Relaxed structures from a DFT study of a stack of SiO2 on Si(001) under 1.5% biaxial tension

They can include metastable forms and reference structures, such as a clean host or a free molecule. Learned potentials proposed many of the starting structures, and made any amorphous part.

A periodic cell (H6O69Si133), relaxed in r2SCAN:
208
Lattice="11.0519 0 0 0 11.0519 0 0.5807 0.1501 29.684" pbc="T T T"
O 2.855 8.318 0.157
O 8.45 2.743 0.254
Si 4.46 4.18 0.644
Si 1.696 7.216 0.605
Si 3.982 9.449 0.625
Si 1.316 1.281 0.704
Si 9.297 9.246 0.716
Si 7.358 1.602 0.762
Si 9.568 3.817 0.843
Si 7.587 7.502 0.752
Si 2.872 5.508 1.841
Si 8.449 5.601 1.946
Si 0.096 8.332 1.946
Si 5.672 8.333 1.91
Si 2.869 0.022 1.962
Si 5.762 2.817 2.038
Si 0.055 2.645 2.147
Si 8.426 11.012 2.056
Si 4.299 6.875 3.235
Si 4.295 1.404 3.294
Si 1.514 4.144 3.282
Si 9.864 6.889 3.339
Si 1.475 9.705 3.324
Si 7.086 4.23 3.368
Si 6.954 9.713 3.363
Si 9.781 1.282 3.476
Si 2.903 2.779 4.643
Si 2.901 8.277 4.596
Si 8.409 8.291 4.639
Si 5.625 0.04 4.712
Si 8.424 2.778 4.706
Si 0.17 5.512 4.685
Si 5.646 5.553 4.681
Si 0.143 11.011 4.771
Si 1.527 1.396 6.027
Si 7.025 1.413 6.044
Si 9.831 4.136 6.034
Si 4.275 4.157 6.015
Si 1.546 6.912 6.004
Si 7.039 6.928 6.02
Si 4.246 9.665 6.002
Si 9.778 9.638 6.05
Si 8.428 5.524 7.35
Si 0.146 2.758 7.388
Si 5.651 2.788 7.375
Si 2.908 5.537 7.375
Si 5.648 8.309 7.362
Si 11.188 8.265 7.359
Si 2.886 11.051 7.362
Si 8.412 11.062 7.377
Si 4.267 1.395 8.692
Si 9.801 1.381 8.738
Si 1.53 4.141 8.72
Si 7.051 4.157 8.717
Si 4.287 6.923 8.732
Si 9.815 6.886 8.703
Si 1.498 9.667 8.705
Si 7.017 9.693 8.721
Si 8.415 8.274 10.017
Si 2.918 2.765 10.065
Si 8.415 2.775 10.083
Si 5.683 5.537 10.068
Si 11.191 5.506 10.053
Si 2.884 8.309 10.066
Si 11.186 11.037 10.071
Si 5.628 11.095 10.05
Si 1.543 1.37 11.399
Si 6.983 1.419 11.421
Si 4.312 4.149 11.417
Si 9.819 4.15 11.428
Si 1.522 6.878 11.394
Si 7.066 6.916 11.416
Si 9.774 9.634 11.373
Si 4.25 9.732 11.406
Si 11.226 2.746 12.72
Si 2.949 5.534 12.748
Si 11.133 8.211 12.703
Si 5.657 8.344 12.68
Si 8.341 11.008 12.665
Si 8.447 5.536 12.796
Si 2.892 11.086 12.827
Si 5.652 2.815 12.853
Si 9.747 1.33 13.91
Si 1.452 9.574 13.999
Si 1.584 4.12 14.071
Si 4.334 6.994 14.053
Si 6.99 9.672 14.094
Si 4.271 1.438 14.242
Si 7.075 4.217 14.206
Si 9.816 6.892 14.189
Si 11.039 10.915 15.225
Si 8.521 2.71 15.368
Si 11.274 5.458 15.438
Si 2.855 8.284 15.377
Si 5.829 5.839 15.49
Si 8.384 8.325 15.468
Si 5.676 11.068 15.513
Si 3.087 3.034 15.596
O 1.057 0.899 15.919
Si 10.277 3.683 16.618
Si 7.393 1.166 16.746
Si 4.262 4.709 16.705
Si 1.811 6.644 16.738
Si 4.092 9.755 16.709
Si 9.525 9.91 16.726
Si 0.837 2.032 17.057
O 2.351 2.637 17.064
Si 7.016 7.236 17.053
O 3.045 5.686 17.267
O 8.473 11.074 17.256
H 3.192 10.68 17.457
O 6.864 2.052 18.016
O 5.086 4.057 17.956
H 9.873 4.059 17.989
O 1.042 7.292 18.026
O 10.129 9.117 18.035
Si 5.495 8.658 18.181
O 11.399 1.223 18.371
Si 6.409 3.466 18.669
O 7.643 4.536 18.671
O 9.663 6.553 18.744
Si 10.737 7.785 18.753
Si 8.087 6.103 18.913
O 6.108 9.948 19.022
O 4.91 7.629 19.332
Si 11.134 1.215 19.961
O 5.955 3.157 20.176
O 11.156 8.245 20.249
O 9.537 1.156 20.301
O 0.755 2.568 20.512
O 7.818 6.368 20.508
Si 5.804 10.528 20.511
O 4.845 0.776 20.562
O 0.724 10.89 20.555
O 3.363 2.908 20.79
Si 4.692 7.782 20.937
Si 4.848 2.336 21.014
O 1.749 4.979 21.112
O 7.22 10.989 21.119
Si 11.107 9.556 21.202
Si 1.901 3.354 21.337
O 3.162 7.344 21.25
O 5.051 9.327 21.323
Si 8.765 0.242 21.411
O 9.544 9.877 21.504
O 5.649 6.808 21.797
Si 2.438 6.122 22.037
Si 7.129 6.184 21.97
O 7.072 4.625 22.44
O 5.34 2.537 22.546
O 0.822 9.233 22.581
O 8.856 1.024 22.812
O 3.585 5.314 22.848
O 1.646 2.91 22.866
O 1.399 6.731 23.112
O 7.886 7.031 23.129
Si 6.31 3.534 23.384
H 2.087 3.373 23.586
Si 0.718 8.075 23.704
O 10.234 7.75 24.013
O 7.319 2.594 24.236
Si 8.225 1.245 24.273
O 5.407 4.379 24.431
Si 4.019 5.192 24.389
Si 8.765 7.304 24.461
O 7.358 10.965 24.675
O 2.803 4.331 25.047
O 4.188 6.66 25.032
O 1.428 8.568 25.058
O 9.48 1.498 25.266
O 8.867 5.906 25.294
O 8.157 8.514 25.377
O 5.627 8.904 25.441
H 2.884 10.607 25.452
Si 7.052 9.683 25.642
O 0.818 2.751 25.874
Si 4.707 7.741 26.127
Si 2.242 9.474 26.127
Si 2.099 3.634 26.328
Si 10.379 2.276 26.359
O 9.582 3.657 26.721
Si 9.15 5.232 26.741
O 3.407 8.496 26.752
O 3.223 2.695 27.01
O 5.448 4.174 27.131
O 7.036 10.332 27.138
O 5.567 6.872 27.213
O 1.216 10.074 27.242
O 1.673 4.83 27.317
O 10.368 6.081 27.432
O 10.628 1.176 27.541
O 5.45 1.458 27.453
O 7.769 5.366 27.573
Si 4.674 2.859 27.706
Si 6.175 5.477 27.799
Si 6.25 0.238 28.186
Si 11.281 10.899 28.236
Si 0.619 5.587 28.274
O 10.153 9.882 28.827
O 1.433 6.796 28.982
H 7.877 7.409 29.003
O 5.2 10.35 28.992
O 7.329 0.954 29.153
O 4.489 3.174 29.287
O 11.116 4.5 29.324
H 2.435 2.345 29.376
O 5.885 5.409 29.4
O 1.029 0.305 29.563

A periodic cell (H6O69Si133), relaxed in HSE06:
208
Lattice="11.0519 0 0 0 11.0519 0 0.5807 0.1501 29.684" pbc="T T T"
O 2.864 8.309 0.19
O 8.447 2.743 0.291
Si 1.705 7.208 0.63
Si 1.324 1.274 0.724
Si 4.471 4.185 0.659
Si 9.31 9.249 0.743
Si 3.987 9.442 0.653
Si 7.358 1.599 0.786
Si 7.6 7.502 0.791
Si 9.568 3.814 0.872
Si 2.886 5.508 1.865
Si 5.679 8.33 1.936
Si 8.454 5.598 1.978
Si 0.103 8.325 1.968
Si 2.866 11.061 1.986
Si 5.761 2.814 2.056
Si 8.43 11.01 2.078
Si 0.061 2.638 2.164
Si 4.294 1.399 3.309
Si 1.521 4.14 3.296
Si 4.306 6.873 3.257
Si 1.477 9.697 3.347
Si 7.085 4.226 3.387
Si 9.871 6.887 3.359
Si 6.959 9.711 3.381
Si 9.784 1.28 3.494
Si 2.905 8.273 4.612
Si 5.627 0.038 4.723
Si 2.905 2.775 4.655
Si 8.426 2.775 4.717
Si 0.177 5.508 4.697
Si 5.649 5.55 4.697
Si 8.412 8.288 4.65
Si 0.145 11.007 4.784
Si 1.529 1.393 6.036
Si 9.834 4.134 6.04
Si 4.276 4.153 6.024
Si 1.55 6.907 6.014
Si 7.043 6.926 6.029
Si 4.249 9.664 6.01
Si 7.027 1.411 6.052
Si 9.778 9.635 6.059
Si 0.147 2.756 7.392
Si 5.652 2.786 7.378
Si 2.91 5.533 7.38
Si 8.431 5.522 7.352
Si 5.65 8.308 7.365
Si 11.189 8.262 7.361
Si 2.888 11.048 7.365
Si 8.413 11.059 7.38
Si 4.269 1.393 8.69
Si 9.801 1.379 8.737
Si 1.53 4.139 8.72
Si 7.052 4.155 8.714
Si 4.288 6.921 8.731
Si 9.816 6.884 8.701
Si 1.499 9.665 8.702
Si 7.018 9.691 8.721
Si 11.191 5.506 10.048
Si 8.416 8.272 10.01
Si 5.629 11.093 10.046
Si 2.919 2.763 10.058
Si 8.415 2.772 10.077
Si 5.684 5.535 10.06
Si 2.883 8.308 10.061
Si 11.186 11.035 10.063
Si 1.544 1.367 11.386
Si 6.983 1.417 11.414
Si 4.313 4.148 11.404
Si 9.818 4.15 11.415
Si 1.522 6.878 11.387
Si 7.065 6.915 11.404
Si 9.775 9.633 11.362
Si 4.248 9.731 11.394
Si 11.225 2.746 12.698
Si 2.951 5.532 12.732
Si 11.132 8.213 12.692
Si 5.654 8.342 12.662
Si 8.342 11.003 12.652
Si 5.649 2.814 12.838
Si 8.444 5.535 12.777
Si 2.891 11.084 12.811
Si 9.75 1.33 13.886
Si 1.581 4.118 14.044
Si 4.333 6.994 14.035
Si 1.453 9.578 13.986
Si 6.984 9.667 14.073
Si 4.266 1.436 14.223
Si 7.07 4.219 14.183
Si 9.808 6.892 14.167
Si 11.03 10.913 15.205
Si 8.518 2.71 15.332
Si 11.272 5.459 15.4
Si 2.857 8.283 15.358
Si 8.364 8.312 15.447
Si 5.825 5.838 15.471
Si 5.673 11.066 15.488
Si 3.075 3.031 15.571
O 1.033 0.878 15.938
Si 10.269 3.689 16.573
Si 7.391 1.169 16.71
Si 4.253 4.705 16.676
Si 1.805 6.641 16.707
Si 4.097 9.751 16.689
Si 9.507 9.901 16.687
Si 0.822 2.041 17.043
O 2.337 2.637 17.032
Si 7.005 7.229 17.046
O 3.037 5.683 17.231
O 8.465 11.073 17.213
H 3.196 10.677 17.43
O 5.086 4.058 17.921
H 9.852 4.082 17.934
O 6.864 2.064 17.973
O 1.024 7.282 17.988
O 10.12 9.105 17.986
Si 5.489 8.657 18.175
O 11.381 1.281 18.38
Si 6.401 3.465 18.641
O 7.632 4.536 18.661
O 9.653 6.559 18.734
Si 10.729 7.787 18.719
Si 8.083 6.098 18.908
O 6.097 9.946 19.014
O 4.905 7.636 19.328
Si 11.124 1.241 19.967
O 5.937 3.144 20.14
O 11.16 8.267 20.203
O 9.531 1.179 20.317
O 0.747 2.581 20.541
O 7.825 6.353 20.505
Si 5.8 10.528 20.502
O 0.714 10.906 20.533
O 4.838 0.77 20.555
O 3.356 2.902 20.791
Si 4.699 7.784 20.933
Si 4.841 2.33 20.997
O 1.756 4.979 21.136
O 7.217 10.993 21.101
Si 11.1 9.567 21.166
O 3.176 7.338 21.253
O 5.054 9.328 21.318
Si 8.759 0.24 21.404
Si 1.903 3.356 21.354
O 9.536 9.876 21.461
O 5.668 6.821 21.79
Si 2.442 6.132 22.049
Si 7.14 6.184 21.968
O 7.061 4.628 22.442
O 5.345 2.537 22.521
O 0.806 9.242 22.547
O 8.851 0.983 22.823
O 1.665 2.907 22.881
O 3.581 5.332 22.873
O 1.396 6.757 23.105
O 7.905 7.018 23.13
Si 6.303 3.526 23.372
H 2.092 3.377 23.6
Si 0.715 8.102 23.686
O 10.237 7.778 24.018
O 7.315 2.583 24.212
Si 8.221 1.239 24.276
O 5.393 4.35 24.428
Si 4.019 5.185 24.407
Si 8.775 7.314 24.464
O 7.353 10.971 24.705
O 1.436 8.617 25.024
O 2.799 4.334 25.067
O 4.211 6.644 25.056
O 9.477 1.516 25.26
O 8.895 5.925 25.306
O 8.15 8.519 25.372
O 5.627 8.9 25.471
H 2.902 10.63 25.486
Si 7.049 9.684 25.662
O 0.821 2.748 25.894
Si 4.705 7.735 26.147
Si 2.241 9.487 26.126
Si 2.099 3.633 26.347
Si 10.376 2.277 26.361
O 9.586 3.663 26.722
Si 9.159 5.238 26.749
O 3.392 8.487 26.743
O 3.23 2.704 27.028
O 5.463 4.169 27.148
O 5.554 6.868 27.242
O 1.204 10.069 27.238
O 7.027 10.332 27.158
O 1.666 4.819 27.34
O 10.613 1.164 27.532
O 5.446 1.458 27.49
O 10.373 6.075 27.459
O 7.771 5.38 27.566
Si 4.678 2.864 27.726
Si 6.181 5.477 27.812
Si 6.251 0.237 28.213
Si 11.282 10.901 28.237
Si 0.62 5.578 28.301
O 10.168 9.886 28.857
O 1.444 6.776 29.014
H 7.895 7.398 29.043
O 5.21 10.349 29.028
O 7.329 0.953 29.178
O 4.488 3.192 29.301
H 2.48 2.348 29.43
O 11.11 4.502 29.355
O 5.905 5.402 29.414
O 1.044 0.328 29.544
